Relaxed surfaces of Ba5Nb6O18 (P4/mmm)

Miller indices refer to the conventional cell with roughly a = 5.8 Å, c = 12.2 Å. A slab's termination, or an adsorbate's site, needn't be the most stable one. Unless it was free, the lattice is the bulk crystal's, which may come from another functional.

A (001) slab with Ba2Nb2O8 beyond the crystal's formula (Ba7Nb8O26), relaxed in r2SCAN:
41
Lattice="5.7488 0 0 0 5.7488 0 0 0 32.284" pbc="T T F"
Ba 0 0 7.981
O 2.874 0 8.092
O 0 2.874 8.092
Nb 2.874 0 9.895
Nb 0 2.874 9.895
O 1.398 1.398 10.093
O 4.35 1.398 10.093
O 1.398 4.35 10.093
O 4.35 4.35 10.093
Ba 2.874 2.874 12.018
Ba 0 0 12.133
O 2.874 0 12.149
O 0 2.874 12.149
O 1.464 1.464 14.1
O 4.285 1.464 14.1
O 1.464 4.285 14.1
O 4.285 4.285 14.1
Nb 2.874 0 14.152
Nb 0 2.874 14.152
O 2.874 0 16.142
O 0 2.874 16.142
Ba 2.874 2.874 16.142
Nb 2.874 0 18.132
Nb 0 2.874 18.132
O 1.464 1.464 18.184
O 4.285 1.464 18.184
O 1.464 4.285 18.184
O 4.285 4.285 18.184
O 2.874 0 20.135
O 0 2.874 20.135
Ba 0 0 20.151
Ba 2.874 2.874 20.266
O 1.398 1.398 22.191
O 4.35 1.398 22.191
O 1.398 4.35 22.191
O 4.35 4.35 22.191
Nb 2.874 0 22.389
Nb 0 2.874 22.389
O 2.874 0 24.192
O 0 2.874 24.192
Ba 0 0 24.303

A (001) slab with BaO2 beyond the crystal's formula (Ba6Nb6O20), relaxed in r2SCAN:
32
Lattice="5.7488 0 0 0 5.7488 0 0 0 28.0212" pbc="T T F"
Ba 2.874 2.874 7.831
O 2.874 0 7.931
O 0 2.874 7.931
Nb 2.874 0 9.731
Nb 0 2.874 9.731
O 1.472 1.472 9.958
O 4.276 1.472 9.958
O 1.472 4.276 9.958
O 4.276 4.276 9.958
Ba 0 0 11.861
Ba 2.874 2.874 11.932
O 2.874 0 12.029
O 0 2.874 12.029
Nb 2.874 0 14.011
O 1.435 1.435 14.011
O 4.314 1.435 14.011
Nb 0 2.874 14.011
O 1.435 4.314 14.011
O 4.314 4.314 14.011
O 2.874 0 15.992
O 0 2.874 15.992
Ba 2.874 2.874 16.089
Ba 0 0 16.161
O 1.472 1.472 18.064
O 4.276 1.472 18.064
O 1.472 4.276 18.064
O 4.276 4.276 18.064
Nb 2.874 0 18.291
Nb 0 2.874 18.291
O 2.874 0 20.091
O 0 2.874 20.091
Ba 2.874 2.874 20.19

A (001) slab with O4 beyond the crystal's formula (Ba10Nb12O40), relaxed in r2SCAN:
62
Lattice="8.1301 0 0 0 8.1301 0 0 0 28.0212" pbc="T T F"
Ba 4.065 0 7.516
O 2.186 1.879 7.861
O 5.944 1.879 7.861
O 2.186 6.251 7.861
O 5.944 6.251 7.861
Nb 2.017 2.048 9.586
Nb 6.113 2.048 9.586
Nb 2.017 6.082 9.586
Nb 6.113 6.082 9.586
O 0 2.031 9.911
O 2.034 4.065 9.911
O 6.096 4.065 9.911
O 0 6.099 9.911
O 2.072 0 9.957
O 6.058 0 9.957
O 4.065 1.993 9.957
O 4.065 6.138 9.957
Ba 0 0 11.786
Ba 4.065 0 11.821
Ba 0 4.065 11.803
Ba 4.065 4.065 11.786
O 2.019 2.046 12.063
O 6.111 2.046 12.063
O 2.019 6.084 12.063
O 6.111 6.084 12.063
O 2.032 0 14.001
O 6.098 0 14.001
O 0 2.032 14.02
Nb 2.033 2.033 14.011
O 4.065 2.033 14.001
Nb 6.098 2.033 14.011
O 2.033 4.065 14.02
O 6.097 4.065 14.02
O 0 6.098 14.02
Nb 2.033 6.098 14.011
O 4.065 6.097 14.001
Nb 6.098 6.098 14.011
O 2.046 2.019 15.958
O 6.084 2.019 15.958
O 2.046 6.111 15.958
O 6.084 6.111 15.958
Ba 0 0 16.236
Ba 4.065 0 16.218
Ba 0 4.065 16.2
Ba 4.065 4.065 16.236
O 2.031 0 18.11
O 6.099 0 18.11
O 4.065 2.034 18.11
O 0 2.072 18.065
O 1.993 4.065 18.065
O 6.138 4.065 18.065
O 0 6.058 18.065
O 4.065 6.096 18.11
Nb 2.048 2.017 18.435
Nb 6.082 2.017 18.435
Nb 2.048 6.113 18.435
Nb 6.082 6.113 18.435
O 1.879 2.186 20.16
O 6.251 2.186 20.16
O 1.879 5.944 20.16
O 6.251 5.944 20.16
Ba 0 4.065 20.505
